Relaxed structures: β-Ga2O3/β-Al1.5In0.5O3 on β-Al0.75In0.5Ga0.75O3(001)

Each layer is strained to the substrate's lattice, and an alloy is one ordered cell. In a superlattice, the layers' middles were held while the interfaces relaxed.

Bulk beta-Al1.5In0.5O3, strained in its (001) plane (Al1.5In0.5O3), relaxed in r2SCAN:
{"group": "P2/m", "cell": {"a": 5.755, "b": 3.084, "c": 12.45, "beta": 102.55}, "sites": [["Al", "2m", 0.2132, 0, 0.9183], ["Al", "2n", 0.2011, 0.5, 0.4047], ["Al", "2n", 0.296, 0.5, 0.1454], ["In", "2m", 0.3331, 0, 0.6619], ["O", "2m", 0.0965, 0, 0.1453], ["O", "2m", 0.2567, 0, 0.4787], ["O", "2m", 0.4514, 0, 0.8432], ["O", "2n", 0.0944, 0.5, 0.6626], ["O", "2n", 0.2538, 0.5, 0.9925], ["O", "2n", 0.393, 0.5, 0.3095]]}

A superlattice of the two layers (15 Al, 20 Ga, 5 In and 60 O atoms), relaxed in r2SCAN:
100
Lattice="12.45 0 0 0 3.084 0 5.8288 0 28.0171" pbc="T T T"
O 8.141 1.542 0.492
O 1.733 0 0.636
Al 4.769 1.542 1.071
Al 11.158 0 1.212
O 5.616 0 1.407
O 12.046 1.542 1.418
Al 1.446 1.542 1.726
In 7.808 0 1.833
O 3.378 1.542 2.211
O 9.924 0 2.538
O 1.274 0 3.103
O 7.828 1.542 3.388
In 3.405 0 3.747
Al 9.748 1.542 3.948
O 5.566 0 4.175
O 11.609 1.542 4.181
Al 12.484 0 4.42
Al 6.413 1.542 4.488
O 9.512 0 5.075
O 3.068 1.542 5.087
O 6.882 1.542 6.148
O 12.888 0 6.159
Al 3.537 1.542 6.747
Al 9.916 0 6.815
O 10.79 1.542 7.043
O 4.389 0 7.06
Al 12.64 1.542 7.28
In 6.574 0 7.489
O 2.112 1.542 7.825
O 8.684 0 8.153
O 12.466 0 8.699
O 6.588 1.542 9.027
In 2.126 0 9.364
Al 8.509 1.542 9.572
O 4.31 0 9.793
O 10.36 1.542 9.809
Al 11.242 0 10.04
Al 5.157 1.542 10.089
O 8.285 0 10.693
O 14.233 1.542 10.714
O 5.648 1.542 11.732
O 11.678 0 11.78
Al 8.696 0 12.424
Al 14.678 1.542 12.397
O 3.097 0 12.641
O 9.583 1.542 12.696
Al 11.465 1.542 12.911
In 5.241 0 13.038
O 13.32 1.542 13.566
O 7.386 0 13.684
O 11.345 0 14.315
O 5.161 1.542 14.548
Ga 13.221 0 15.01
Ga 7.173 1.542 15.098
O 15.179 0 15.359
O 9.075 1.542 15.437
Ga 10.049 0 15.668
Ga 3.697 1.542 15.708
O 6.821 0 16.231
O 12.965 1.542 16.192
O 10.507 0 17.449
O 4.231 1.542 17.449
Ga 7.247 0 18.01
Ga 13.451 1.542 17.983
O 14.451 0 18.284
O 8.226 1.542 18.284
Ga 3.938 0 18.59
Ga 10.163 1.542 18.59
O 5.849 0 19.265
O 12.074 1.542 19.265
O 10.004 0 20.001
O 16.229 1.542 20.001
Ga 11.915 0 20.676
Ga 5.69 1.542 20.676
O 13.851 0 20.982
O 7.626 1.542 20.982
Ga 8.611 0 21.258
Ga 14.836 1.542 21.258
O 5.374 0 21.823
O 11.599 1.542 21.823
O 9.08 0 23.032
O 15.305 1.542 23.032
Ga 5.843 0 23.598
Ga 12.068 1.542 23.598
O 13.061 0 23.882
O 6.83 1.542 23.855
Ga 15.019 0 24.182
Ga 8.752 1.542 24.171
O 10.665 1.542 24.838
O 16.906 0 24.874
O 8.594 0 25.589
O 14.853 1.542 25.598
Ga 10.49 0 26.236
Ga 16.748 1.542 26.331
O 12.421 0 26.548
O 6.237 1.542 26.541
Ga 13.413 1.542 26.778
Ga 7.201 0 26.855
O 10.191 1.542 27.392
O 16.506 0 27.511
